Relaxed structures: I-4 BPO4(100) on I4/mmm Ca4P2O(001)

2 cells of BPO4(100) on 3 of Ca4P2O(001), with [010] along [010]; the film is strained by +4.0% and +1.1% in the plane and +0.3% along its normal. The learned potential PET-MAD placed the film on the substrate, for up to three pairs of terminations. DFT then relaxed up to 6 Å on each side of the interface, with the rest of the substrate held and the rest of the film rigid, and the same atoms of each slab alone.

The strained slab of I-4 BPO4(100) alone (18 B, 72 O and 18 P atoms), relaxed in r2SCAN+rVV10:
108
Lattice="4.4829 0 0 0 13.4488 0 0 0 33.6" pbc="T T F"
O 4.425 3.113 6.925
O 4.426 9.838 6.925
O 1.834 4.696 7.645
O 1.835 11.42 7.646
P 0.532 3.871 8.004
P 0.532 10.595 8.004
B 2.725 5.337 8.453
B 2.725 12.061 8.453
O 4.032 5.002 8.632
O 4.033 11.726 8.632
O 2.228 6.435 9.156
O 2.228 13.159 9.156
O 1.071 3.111 9.261
O 1.071 9.835 9.261
O 3.907 1.439 9.73
O 3.907 8.163 9.731
P 2.772 0.603 10.307
B 0.511 2.273 10.269
P 2.772 7.327 10.307
B 0.511 8.997 10.269
O 1.593 1.415 10.841
O 1.593 8.139 10.841
O 4.415 3.084 11.356
O 3.338 6.445 11.423
O 4.415 9.808 11.356
O 3.338 13.169 11.423
O 1.689 4.779 11.906
O 1.689 11.504 11.906
P 0.525 3.946 12.471
B 2.767 5.605 12.48
P 0.525 10.671 12.471
B 2.767 12.33 12.48
O 3.866 4.801 13.047
O 3.866 11.526 13.047
O 2.184 6.431 13.533
O 2.184 13.156 13.533
O 1.111 3.069 13.585
O 1.111 9.793 13.585
O 3.914 1.438 14.071
O 3.914 8.162 14.071
P 2.769 0.589 14.64
B 0.527 2.247 14.639
P 2.769 7.314 14.64
B 0.527 8.971 14.639
O 1.625 1.439 15.208
O 1.625 8.164 15.208
O 4.426 3.069 15.694
O 3.353 6.431 15.745
O 4.426 9.794 15.694
O 3.353 13.155 15.745
O 1.672 4.8 16.232
O 1.672 11.524 16.232
P 0.527 3.951 16.8
B 2.768 5.609 16.8
P 0.527 10.676 16.8
B 2.768 12.333 16.8
O 3.866 4.801 17.369
O 3.866 11.526 17.369
O 1.111 3.069 17.906
O 2.184 6.431 17.855
O 1.111 9.793 17.906
O 2.184 13.156 17.855
O 3.914 1.438 18.393
O 3.914 8.162 18.393
P 2.769 0.589 18.961
B 0.527 2.247 18.961
P 2.769 7.314 18.961
B 0.527 8.971 18.961
O 1.625 1.439 19.529
O 1.625 8.164 19.529
O 4.426 3.069 20.015
O 4.426 9.794 20.015
O 3.353 6.431 20.067
O 3.353 13.155 20.067
O 1.672 4.8 20.554
O 1.672 11.524 20.554
P 0.528 3.947 21.129
B 2.77 5.607 21.12
P 0.528 10.671 21.129
B 2.77 12.332 21.12
O 3.848 4.782 21.695
O 3.848 11.507 21.695
O 1.117 3.087 22.249
O 2.2 6.449 22.176
O 1.117 9.811 22.249
O 2.2 13.173 22.176
O 3.943 1.419 22.767
O 3.943 8.144 22.767
P 2.763 0.604 23.294
B 0.541 2.273 23.334
P 2.763 7.329 23.294
B 0.541 8.997 23.334
O 1.627 1.438 23.871
O 1.627 8.162 23.871
O 4.471 3.109 24.351
O 3.31 6.432 24.442
O 4.471 9.833 24.351
O 3.31 13.156 24.442
O 1.522 4.984 24.988
O 1.522 11.708 24.988
B 2.826 5.333 25.144
B 2.826 12.057 25.144
P 0.528 3.861 25.61
P 0.528 10.586 25.61
O 3.722 4.711 25.966
O 3.722 11.435 25.966
O 1.11 3.105 26.695
O 1.11 9.829 26.695
